Relaxed structures: P6/mmm ScB2(10-11) on Ia-3d Y3Al5O12(110)

8 cells of ScB2(10-11) on 1 of Y3Al5O12(110), with [5-4-1-6] along [1-1-1]; the film is strained by −4.7% and −5.0% in the plane and +1.0% along its normal. The learned potential PET-MAD placed the film on the substrate, for up to three pairs of terminations. DFT then relaxed up to 6 Å on each side of the interface, with the rest of the substrate held and the rest of the film rigid, and the same atoms of each slab alone.

The interface (50 Al, 96 B, 120 O, 48 Sc and 30 Y atoms), relaxed in r2SCAN+rVV10:
344
Lattice="10.3752 0 0 -3.4584 9.7819 0 0 0 48" pbc="T T F"
O 2.892 2.296 6.976
O 6.025 1.923 7.074
Y 6.268 4.743 7.33
Al 4.393 2.214 7.742
O -0.396 4.885 7.685
Y 1.126 3.179 7.844
O 2.365 5.058 7.753
O 9.148 1.067 7.971
Al 7.525 1.707 8.064
O 2.607 8.514 8.083
Y 0.945 6.583 8.169
O 4.731 6.338 8.312
O 7.456 6.003 8.423
Al 4.174 7.964 8.377
O 7.617 3.453 8.513
O 4.798 3.785 8.504
O 0.262 8.615 9.047
O 1.243 1.221 9.057
Al -1.569 4.86 9.107
Al 3.474 4.933 9.183
Al 10.16 0.236 9.262
Al 1.756 9.605 9.302
O 5.304 8.722 9.433
O 6.725 1.007 9.525
O 4.188 1.4 9.531
O 2.338 3.563 9.869
O -0.522 6.25 9.932
O 2.372 6.262 10.038
Al 2.487 1.818 10.094
O -0.543 3.616 10.061
O -2.572 8.49 10.126
Y 6.206 6.728 10.168
Al -0.863 7.964 10.198
Y 6.189 3.144 10.329
O 4.669 4.9 10.742
O 7.504 4.935 10.77
O 9.819 0.797 10.977
O 2.14 9.021 10.992
Al 9.49 2.49 11.337
Y 0.882 4.869 11.28
Y 7.756 0.021 11.412
Al 2.604 7.348 11.387
O 2.281 1.379 11.82
O 7.802 2.295 11.809
O 4.287 7.559 11.791
O -0.493 8.421 11.911
Y -2.606 9.163 12.341
Y 4.281 0.581 12.42
O 5.27 2.787 12.389
Al 4.314 4.298 12.356
Al 7.79 5.514 12.392
O 6.797 6.979 12.419
O 0.138 3.12 12.617
O 1.591 6.662 12.617
O 2.621 3.998 12.76
O -0.892 5.784 12.76
O 6.45 0.593 13.281
O 5.654 9.189 13.281
Al 1.729 2.446 13.449
Al 6.917 2.446 13.449
Al 0 7.336 13.449
Al 5.188 7.336 13.449
O 7.383 4.298 13.617
O 4.721 5.483 13.617
O 0.837 0.893 14.138
O 0.892 8.889 14.138
O 3.321 1.771 14.281
O -1.592 8.011 14.281
O 8.508 2.062 14.449
O 3.596 7.72 14.449
Al 9.511 0.611 14.508
Y -0.865 4.28 14.508
Y 2.594 5.502 14.508
Al 2.594 9.171 14.508
O 1.263 3.517 14.97
O 0.467 6.264 14.97
O 6.025 2.625 15.138
O 6.08 7.157 15.138
Y 2.594 0 15.567
Al 4.323 2.446 15.567
Y 6.052 4.891 15.567
Al -2.594 7.336 15.567
O 3.925 4.11 15.996
O 8.18 5.672 15.996
O 9.209 0.083 16.164
O 2.895 9.699 16.164
Y 7.781 1.834 16.626
Al 0.865 3.057 16.626
Al 0.865 6.725 16.626
Y 4.323 7.948 16.626
O -0.837 3.518 16.685
O 2.567 6.264 16.685
O 4.021 1.276 16.853
O -2.292 8.506 16.853
O 1.166 1.358 16.996
O 0.563 8.424 16.996
O 7.054 3.833 17.517
O 5.05 5.949 17.517
Al 0 0 17.685
Al 5.188 0 17.685
Al -1.729 4.891 17.685
Al 3.458 4.891 17.685
O 1.867 3.833 17.853
O -0.138 5.949 17.853
O 6.354 1.358 18.374
O 5.751 8.424 18.374
O 9.209 1.276 18.517
O 2.895 8.506 18.517
Y 2.594 1.834 18.744
Al 6.052 3.057 18.744
O 4.35 3.518 18.685
O 7.754 6.264 18.685
Al 6.052 6.725 18.744
Y -0.865 7.948 18.744
O 4.021 0.083 19.206
O -2.292 9.699 19.206
O -1.263 4.11 19.374
O 2.992 5.672 19.374
Y 7.781 0 19.803
Al -0.865 2.446 19.803
Y 0.865 4.891 19.803
Al 2.594 7.336 19.803
O 0.837 2.625 20.232
O 0.892 7.157 20.232
O 6.45 3.517 20.4
O 5.654 6.264 20.4
Al 4.323 0.611 20.862
O 3.321 2.062 20.921
Y 4.323 4.28 20.862
Y 7.781 5.502 20.862
O -1.592 7.72 20.921
Al -2.594 9.171 20.862
O 8.508 1.771 21.089
O 3.596 8.011 21.089
O 6.025 0.893 21.232
O 6.08 8.889 21.232
O 2.196 4.298 21.753
O -0.467 5.483 21.753
Al 1.729 2.446 21.921
Al 6.917 2.446 21.921
Al 0 7.336 21.921
Al 5.188 7.336 21.921
O 1.263 0.593 22.089
O 0.467 9.189 22.089
O 7.826 4.011 22.621
O 4.273 5.792 22.567
O 5.318 3.13 22.732
O 6.772 6.68 22.788
Y 9.512 0.622 22.974
O 0.134 2.851 22.978
Al -0.847 4.327 23.026
Al 2.567 5.528 22.971
O 1.586 6.986 23.017
Y 2.589 9.137 22.969
O 7.382 1.39 23.418
O 4.703 8.454 23.424
O 2.588 2.222 23.59
O -0.923 7.531 23.597
Al 4.278 2.442 23.963
Y 6.086 4.89 24.017
Y -0.87 9.734 23.983
Al -2.593 7.35 24.096
O 4.698 0.77 24.362
O -2.966 9.062 24.463
O 2.311 4.887 24.593
O -0.53 4.889 24.675
Al 7.792 1.891 25.05
O 9.48 1.342 25.139
Y 0.884 3.05 25.142
Al 4.379 7.945 25.071
O 4.686 6.266 25.233
O 4.523 3.549 25.296
O 7.497 6.137 25.354
O 2.675 8.412 25.352
O 7.389 3.547 25.452
Y 0.91 6.584 25.462
Al 3.608 5.043 25.945
Al 5.108 0.09 25.973
O 0.184 8.723 26.057
Al 0.066 0.039 26.194
O 6.715 1.069 26.176
O 1.698 1.23 26.247
Al 8.652 4.851 26.228
O 5.4 8.62 26.307
O -0.566 3.52 26.764
O 2.269 5.588 27
O -2.557 8.468 27.029
O -0.786 6.351 27.098
Y 5.849 3.127 27.173
O 4.482 1.204 27.257
O 4.714 4.955 27.392
Y 6.395 6.648 27.368
Al -0.909 8.14 27.373
Al 2.762 1.271 27.741
O 9.756 0.883 27.776
O 7.54 4.751 27.785
Y 4.253 9.716 27.779
Al -0.904 2.632 28.192
O 2.955 2.982 28.545
O 7.536 2.106 28.651
Sc 3.205 5.136 28.854
Sc -1.023 6.076 29.344
B 2.228 0.275 29.648
Sc 10.218 0.115 29.734
B 3.861 2.693 29.722
B 3.013 8.834 29.835
B 8.184 1.518 29.934
B -0.453 3.89 29.86
Sc 7.509 3.902 29.939
B 5.497 5.26 29.914
B 1.261 6.402 29.895
B 7.285 7.612 29.855
Sc 0.678 8.686 29.949
Sc 5.815 1.343 30.07
Sc 1.5 2.624 30.113
Sc 4.927 7.462 30.201
B 5.106 3.688 30.294
B -1.732 8.476 30.339
B 0.858 4.872 30.402
B 3.464 1.2 30.463
B 9.493 2.394 30.53
B 6.845 6.12 30.482
B 2.551 7.287 30.478
B 4.319 9.756 30.478
B 6.026 3.032 31.818
B -0.895 7.903 31.826
B 4.303 0.586 31.875
B -0.02 1.774 31.899
B 1.723 4.286 31.877
B 7.774 5.481 31.872
B 3.399 6.688 31.936
B 5.184 9.167 31.908
Sc 1.924 0.423 32.167
Sc 3.639 2.91 32.222
Sc -0.665 4.118 32.217
Sc 2.779 8.982 32.249
Sc 7.954 1.671 32.292
Sc 5.35 5.323 32.287
Sc 1.025 6.552 32.275
Sc 7.108 7.774 32.264
B 9.921 0.282 32.646
B 5.587 1.512 32.595
B 1.278 2.726 32.596
B 7.314 3.964 32.581
B -1.343 6.409 32.626
B 4.722 7.624 32.633
B 0.397 8.838 32.578
B 2.968 5.194 32.678
B 2.14 2.114 34.049
B 6.446 0.902 34.06
B 8.18 3.347 34.051
B 3.843 4.569 34.071
B -0.473 5.792 34.058
B 5.591 7.01 34.067
B 1.262 8.235 34.057
B -3.056 9.461 34.067
Sc 4.07 0.747 34.401
Sc -0.247 1.971 34.408
Sc 5.795 3.197 34.397
Sc 1.468 4.411 34.415
Sc 7.528 5.639 34.403
Sc 3.205 6.865 34.431
Sc -1.12 8.085 34.399
Sc 4.939 9.308 34.419
B 1.693 0.595 34.786
B 7.745 1.818 34.786
B 3.422 3.04 34.786
B -0.901 4.263 34.786
B 5.151 5.486 34.786
B 0.828 6.709 34.786
B 6.88 7.931 34.786
B 2.557 9.154 34.786
B 8.607 1.209 36.238
B 4.284 2.431 36.238
B -0.039 3.654 36.238
B 6.013 4.877 36.238
B 1.69 6.1 36.238
B 7.742 7.322 36.238
B 3.419 8.545 36.238
B -0.904 9.768 36.238
Sc 6.221 1.065 36.604
Sc 1.898 2.288 36.604
Sc 7.95 3.511 36.604
Sc 3.627 4.733 36.604
Sc -0.696 5.956 36.604
Sc 5.356 7.179 36.604
Sc 1.033 8.402 36.604
Sc -3.29 9.624 36.604
B 3.843 0.91 36.955
B -0.48 2.132 36.955
B 5.572 3.355 36.955
B 1.249 4.578 36.955
B 7.301 5.801 36.955
B 2.978 7.023 36.955
B -1.345 8.246 36.955
B 4.707 9.469 36.955
B 4.692 0.309 38.429
B 0.369 1.532 38.429
B 6.421 2.754 38.429
B 2.098 3.977 38.429
B 8.15 5.2 38.429
B 3.827 6.422 38.429
B -0.496 7.645 38.429
B 5.557 8.868 38.429
Sc 2.312 0.16 38.727
Sc 8.365 1.382 38.727
Sc 4.042 2.605 38.727
Sc -0.281 3.828 38.727
Sc 5.771 5.05 38.727
Sc 1.448 6.273 38.727
Sc 7.5 7.496 38.727
Sc 3.177 8.719 38.727
B 10.293 0.017 39.145
B 5.97 1.24 39.145
B 1.647 2.463 39.145
B 7.699 3.686 39.145
B 3.376 4.908 39.145
B -0.947 6.131 39.145
B 5.105 7.354 39.145
B 0.782 8.576 39.145
B 6.882 0.596 40.592
B 2.559 1.819 40.592
B 8.611 3.042 40.592
B 4.288 4.264 40.592
B -0.035 5.487 40.592
B 6.018 6.71 40.592
B 1.695 7.933 40.592
B -2.628 9.155 40.592
B 2.155 0.271 41.106
Sc 4.488 0.457 41.056
B 8.207 1.494 41.106
Sc 0.165 1.679 41.056
B 3.884 2.716 41.106
Sc 6.217 2.902 41.056
B -0.439 3.939 41.106
Sc 1.894 4.125 41.056
B 5.613 5.162 41.106
Sc 7.946 5.348 41.056
B 1.29 6.385 41.106
Sc 3.623 6.57 41.056
B 7.342 7.607 41.106
Sc -0.7 7.793 41.056
B 3.019 8.83 41.106
Sc 5.352 9.016 41.056

The strained slab of P6/mmm ScB2(10-11) alone (96 B and 48 Sc atoms), relaxed in r2SCAN+rVV10:
144
Lattice="10.3752 0 0 -3.4584 9.7819 0 0 0 25.6" pbc="T T F"
Sc 10.066 0.183 7.234
B 2.028 0.365 7.207
Sc 5.743 1.406 7.234
B 8.08 1.587 7.207
Sc 1.42 2.628 7.233
B 3.757 2.81 7.207
Sc 7.472 3.851 7.234
B -0.566 4.033 7.207
Sc 3.149 5.074 7.234
B 5.486 5.256 7.207
Sc -1.174 6.297 7.233
B 1.163 6.478 7.207
Sc 4.878 7.519 7.234
B 7.215 7.701 7.207
Sc 0.555 8.742 7.234
B 2.892 8.924 7.207
B 7.672 0.042 7.728
B 3.349 1.265 7.728
B 9.401 2.487 7.728
B 5.078 3.71 7.728
B 0.755 4.933 7.728
B 6.807 6.156 7.728
B 2.484 7.378 7.728
B -1.839 8.601 7.728
B 4.273 0.611 9.159
B -0.05 1.834 9.159
B 6.002 3.057 9.159
B 1.679 4.28 9.159
B 7.731 5.502 9.159
B 3.408 6.725 9.159
B -0.915 7.948 9.159
B 5.137 9.171 9.159
Sc 1.869 0.477 9.56
Sc 7.921 1.7 9.56
Sc 3.598 2.923 9.561
Sc -0.725 4.145 9.56
Sc 5.327 5.368 9.56
Sc 1.004 6.591 9.56
Sc 7.056 7.814 9.56
Sc 2.733 9.036 9.561
B 9.866 0.324 9.885
B 5.543 1.547 9.885
B 1.22 2.77 9.885
B 7.273 3.992 9.885
B 2.95 5.215 9.885
B -1.374 6.438 9.885
B 4.679 7.661 9.885
B 0.356 8.883 9.885
B 6.406 0.937 11.351
B 2.083 2.159 11.351
B 8.135 3.382 11.351
B 3.812 4.605 11.351
B -0.511 5.828 11.351
B 5.541 7.051 11.351
B 1.218 8.273 11.351
B -3.105 9.496 11.351
Sc 4.026 0.786 11.689
Sc -0.297 2.009 11.689
Sc 5.755 3.232 11.689
Sc 1.432 4.454 11.689
Sc 7.484 5.677 11.689
Sc 3.161 6.9 11.689
Sc -1.162 8.123 11.689
Sc 4.89 9.345 11.689
B 1.645 0.635 12.073
B 7.697 1.857 12.073
B 3.374 3.08 12.073
B -0.949 4.303 12.073
B 5.104 5.526 12.073
B 0.781 6.748 12.073
B 6.833 7.971 12.073
B 2.51 9.194 12.073
B 2.507 0.025 13.525
B 8.559 1.248 13.525
B 4.236 2.471 13.525
B -0.087 3.694 13.525
B 5.966 4.917 13.525
B 1.642 6.139 13.525
B 7.695 7.362 13.525
B 3.372 8.585 13.525
Sc 6.173 1.105 13.891
Sc 1.85 2.327 13.891
Sc 7.903 3.55 13.891
Sc 3.58 4.773 13.891
Sc -0.743 5.996 13.891
Sc 5.309 7.218 13.891
Sc 0.986 8.441 13.891
Sc -3.337 9.664 13.891
B 3.795 0.949 14.242
B -0.528 2.172 14.242
B 5.524 3.395 14.242
B 1.201 4.617 14.242
B 7.254 5.84 14.242
B 2.931 7.063 14.242
B -1.392 8.286 14.242
B 4.66 9.508 14.242
B 4.645 0.348 15.716
B 0.322 1.571 15.716
B 6.374 2.794 15.716
B 2.051 4.017 15.716
B 8.103 5.239 15.716
B 3.78 6.462 15.716
B -0.543 7.685 15.716
B 5.509 8.908 15.716
Sc 2.265 0.199 16.014
Sc 8.317 1.422 16.014
Sc 3.994 2.645 16.014
Sc -0.329 3.867 16.014
Sc 5.723 5.09 16.014
Sc 1.4 6.313 16.014
Sc 7.453 7.536 16.014
Sc 3.13 8.758 16.014
B 10.245 0.057 16.433
B 5.922 1.28 16.433
B 1.599 2.502 16.433
B 7.652 3.725 16.433
B 3.328 4.948 16.433
B -0.995 6.171 16.433
B 5.058 7.393 16.433
B 0.735 8.616 16.433
B 6.835 0.636 17.879
B 2.512 1.858 17.879
B 8.564 3.081 17.879
B 4.241 4.304 17.879
B -0.082 5.527 17.879
B 5.97 6.749 17.879
B 1.647 7.972 17.879
B -2.676 9.195 17.879
Sc 4.44 0.496 18.343
Sc 0.117 1.719 18.343
Sc 6.17 2.942 18.343
Sc 1.847 4.164 18.343
Sc 7.899 5.387 18.343
Sc 3.576 6.61 18.343
Sc -0.747 7.833 18.343
Sc 5.305 9.055 18.343
B 2.107 0.31 18.393
B 8.16 1.533 18.393
B 3.837 2.756 18.393
B -0.487 3.979 18.393
B 5.566 5.201 18.393
B 1.243 6.424 18.393
B 7.295 7.647 18.393
B 2.972 8.87 18.393
